Relaxed structures: P63/m Si3N4(10-10) on P-421m BaTe3(100)

3 cells of Si3N4(10-10) on 2 of BaTe3(100), with [1-210] along [010]; the film is strained by +4.9% and +1.7% in the plane and −2.5% along its normal. The learned potential PET-MAD placed the film on the substrate, for up to three pairs of terminations. DFT then relaxed up to 6 Å on each side of the interface, with the rest of the substrate held and the rest of the film rigid, and the same atoms of each slab alone.

The interface (12 Ba, 72 N, 54 Si and 36 Te atoms), relaxed in r2SCAN+rVV10:
174
Lattice="0 7.9709 0 -8.8528 0 0 0 0 56" pbc="T T F"
Te -6.675 1.982 6.755
Te -2.248 1.982 6.755
Te -4.922 0.34 8.193
Te -0.496 0.34 8.193
Ba -8.849 3.974 8.755
Ba -4.423 3.974 8.755
Te -6.599 6.573 9.816
Te -2.173 6.573 9.816
Te -6.63 2.357 10.881
Te -2.204 2.357 10.881
Ba -4.426 0 12.431
Ba 0 0 12.431
Te -8.316 3.985 12.431
Te -3.889 3.985 12.431
Te -6.655 5.586 14.031
Te -2.229 5.586 14.031
Te -6.624 1.601 14.815
Te -2.197 1.601 14.815
Te -4.964 0 16.416
Te -0.537 0 16.416
Ba -4.426 3.985 16.416
Ba 0 3.985 16.416
Te -6.624 6.37 18.017
Te -2.197 6.37 18.017
Te -6.655 2.385 18.801
Te -2.229 2.385 18.801
Ba -4.426 0 20.401
Ba 0 0 20.401
Te -8.316 3.985 20.401
Te -3.889 3.985 20.401
Te -6.655 5.586 22.002
Te -2.229 5.586 22.002
Te -6.624 1.601 22.786
Te -2.197 1.601 22.786
Te -4.964 0 24.387
Te -0.537 0 24.387
Ba -4.426 3.985 24.387
Ba 0 3.985 24.387
Te -6.728 6.394 25.886
Te -2.277 6.433 25.922
Te -6.55 2.157 27.071
Te -1.934 2.2 27.139
Te -8.599 3.815 28.188
Te -4.195 4.009 28.164
Te -6.274 5.842 29.369
Te -2.218 5.808 29.408
Ba -4.217 0.775 29.638
Ba -8.673 0.679 29.861
Si -5.792 5.418 31.839
Si -2.801 5.413 31.857
N -7.244 1.224 32.005
N -1.351 1.218 31.991
N -4.301 1.259 32.089
N -5.771 3.736 32.248
N -8.725 3.718 32.282
N -2.829 3.729 32.251
N -4.295 6.258 32.259
Si -8.724 5.394 32.422
N -7.266 6.237 32.424
N -1.331 6.234 32.439
Si -7.213 2.776 32.673
Si -4.302 2.821 32.706
Si -1.384 2.769 32.667
Si -7.238 7.938 33.132
Si -4.298 7.895 33.108
Si -1.358 7.939 33.13
N -5.767 7.849 34.054
N -8.725 7.881 34.058
N -2.829 7.854 34.053
N -7.244 2.756 34.431
N -1.354 2.751 34.427
N -4.301 2.785 34.456
Si -8.726 2.751 35.363
Si -5.773 2.762 35.379
Si -2.826 2.761 35.377
Si -8.726 7.676 35.777
Si -5.772 7.67 35.77
Si -2.826 7.671 35.77
N -7.251 6.789 36.175
N -4.298 6.788 36.179
N -1.347 6.789 36.175
N -8.726 4.285 36.261
N -5.778 4.283 36.285
N -2.82 4.282 36.284
N -8.726 1.339 36.415
N -5.777 1.335 36.414
N -2.822 1.336 36.414
Si -7.25 5.125 36.768
Si -4.299 5.125 36.768
Si -1.348 5.125 36.768
Si -8.726 1.524 38.137
Si -5.776 1.524 38.137
Si -2.825 1.524 38.137
N -7.25 5.321 38.491
N -4.3 5.321 38.491
N -1.349 5.321 38.491
N -7.251 2.373 38.612
N -4.3 2.373 38.612
N -1.349 2.373 38.612
N -8.725 7.834 38.746
N -5.774 7.834 38.746
N -2.824 7.834 38.746
Si -7.25 6.95 39.152
Si -4.299 6.95 39.152
Si -1.348 6.95 39.152
Si -7.252 3.893 39.515
Si -4.301 3.893 39.515
Si -1.35 3.893 39.515
N -8.728 3.895 40.444
N -5.777 3.895 40.444
N -2.826 3.895 40.444
N -7.25 6.741 40.875
N -4.299 6.741 40.875
N -1.348 6.741 40.875
Si -8.726 6.741 41.804
Si -5.775 6.741 41.804
Si -2.824 6.741 41.804
Si -8.728 3.685 42.166
Si -5.777 3.685 42.166
Si -2.826 3.685 42.166
N -7.252 2.8 42.571
N -4.302 2.8 42.571
N -1.351 2.8 42.571
N -8.725 0.291 42.707
N -5.774 0.291 42.707
N -2.824 0.291 42.707
N -8.726 5.314 42.829
N -5.775 5.314 42.829
N -2.825 5.314 42.829
Si -7.25 1.14 43.182
Si -4.299 1.14 43.182
Si -1.348 1.14 43.182
Si -8.726 5.51 44.552
Si -5.776 5.51 44.552
Si -2.825 5.51 44.552
N -7.251 1.337 44.912
N -4.3 1.337 44.912
N -1.349 1.337 44.912
N -7.251 6.344 45.037
N -4.3 6.344 45.037
N -1.349 6.344 45.037
N -8.728 3.845 45.141
N -5.777 3.845 45.141
N -2.826 3.845 45.141
Si -7.252 2.974 45.557
Si -4.301 2.974 45.557
Si -1.35 2.974 45.557
Si -7.252 7.87 45.928
Si -4.301 7.87 45.928
Si -1.35 7.87 45.928
N -8.727 7.841 46.852
N -5.777 7.841 46.852
N -2.826 7.841 46.852
N -7.252 2.86 47.292
N -4.301 2.86 47.292
N -1.35 2.86 47.292
Si -8.727 2.644 48.232
Si -5.776 2.644 48.232
Si -2.825 2.644 48.232
Si -8.727 7.845 48.612
Si -5.776 7.845 48.612
Si -2.825 7.845 48.612
N -8.728 4.368 49.038
N -5.777 4.368 49.038
N -2.826 4.368 49.038
Si -7.252 5.197 49.02
Si -4.301 5.197 49.02
Si -1.35 5.197 49.02
N -7.252 6.852 48.997
N -4.301 6.852 48.997
N -1.35 6.852 48.997
N -8.726 1.375 49.265
N -5.775 1.375 49.265
N -2.824 1.375 49.265

The strained slab of P63/m Si3N4(10-10) alone (72 N and 54 Si atoms), relaxed in r2SCAN+rVV10:
126
Lattice="0 7.9709 0 -8.8528 0 0 0 0 30.24" pbc="T T F"
N -7.25 1.333 6.511
N -4.299 1.333 6.511
N -1.348 1.333 6.511
N -7.25 6.317 6.705
N -4.299 6.317 6.705
N -1.348 6.317 6.705
N -8.725 3.827 6.798
N -5.774 3.827 6.798
N -2.824 3.827 6.798
Si -8.726 5.484 6.769
Si -5.775 5.484 6.769
Si -2.824 5.484 6.769
Si -7.25 2.82 7.165
Si -4.299 2.82 7.165
Si -1.348 2.82 7.165
Si -7.25 0.063 7.526
Si -4.299 0.063 7.525
Si -1.348 0.063 7.525
N -8.725 7.791 8.473
N -5.774 7.791 8.473
N -2.823 7.791 8.474
N -7.25 2.813 8.931
N -4.299 2.813 8.931
N -1.348 2.813 8.931
Si -8.725 2.779 9.851
Si -5.774 2.779 9.851
Si -2.823 2.779 9.851
Si -8.725 7.674 10.206
Si -5.774 7.674 10.206
Si -2.823 7.674 10.206
N -7.25 6.795 10.626
N -4.299 6.795 10.626
N -1.348 6.795 10.626
N -8.725 4.299 10.754
N -5.774 4.299 10.754
N -2.823 4.299 10.754
N -8.725 1.338 10.867
N -5.775 1.338 10.867
N -2.824 1.338 10.867
Si -7.249 5.138 11.228
Si -4.298 5.138 11.228
Si -1.347 5.138 11.228
Si -8.726 1.537 12.597
Si -5.775 1.537 12.597
Si -2.824 1.537 12.597
N -7.25 5.334 12.951
N -4.299 5.334 12.951
N -1.348 5.334 12.951
N -7.25 2.386 13.072
N -4.299 2.386 13.072
N -1.348 2.386 13.072
N -8.725 7.847 13.206
N -5.774 7.847 13.206
N -2.823 7.847 13.206
Si -7.249 6.963 13.612
Si -4.298 6.963 13.612
Si -1.347 6.963 13.612
Si -7.252 3.906 13.975
Si -4.301 3.906 13.975
Si -1.35 3.906 13.975
N -8.727 3.908 14.903
N -5.776 3.908 14.903
N -2.825 3.908 14.903
N -7.249 6.753 15.335
N -4.298 6.753 15.335
N -1.347 6.753 15.335
Si -8.725 6.754 16.264
Si -5.774 6.754 16.264
Si -2.823 6.754 16.264
Si -8.727 3.697 16.626
Si -5.776 3.697 16.626
Si -2.825 3.697 16.626
N -7.252 2.812 17.031
N -4.301 2.812 17.031
N -1.35 2.812 17.031
N -8.725 0.304 17.166
N -5.774 0.304 17.166
N -2.823 0.304 17.166
N -8.726 5.326 17.289
N -5.775 5.326 17.289
N -2.824 5.326 17.289
Si -7.249 1.153 17.642
Si -4.298 1.153 17.642
Si -1.347 1.153 17.642
Si -8.726 5.522 19.011
Si -5.775 5.522 19.011
Si -2.824 5.522 19.011
N -7.25 1.35 19.372
N -4.299 1.35 19.372
N -1.348 1.35 19.372
N -7.25 6.356 19.497
N -4.3 6.356 19.497
N -1.349 6.356 19.497
N -8.727 3.858 19.6
N -5.776 3.858 19.6
N -2.825 3.858 19.6
Si -7.251 2.987 20.017
Si -4.3 2.987 20.017
Si -1.349 2.987 20.017
Si -7.251 7.883 20.387
Si -4.3 7.883 20.387
Si -1.349 7.883 20.387
N -8.727 7.853 21.312
N -5.776 7.853 21.312
N -2.825 7.853 21.312
N -7.251 2.872 21.752
N -4.3 2.872 21.752
N -1.349 2.872 21.752
Si -8.726 2.657 22.692
Si -5.775 2.657 22.692
Si -2.824 2.657 22.692
Si -8.726 7.857 23.071
Si -5.775 7.857 23.071
Si -2.824 7.857 23.071
N -8.727 4.381 23.498
N -5.776 4.381 23.498
N -2.825 4.381 23.498
Si -7.252 5.209 23.48
Si -4.301 5.209 23.48
Si -1.35 5.209 23.48
N -7.251 6.864 23.457
N -4.3 6.864 23.457
N -1.349 6.864 23.457
N -8.726 1.387 23.725
N -5.775 1.387 23.725
N -2.824 1.387 23.725
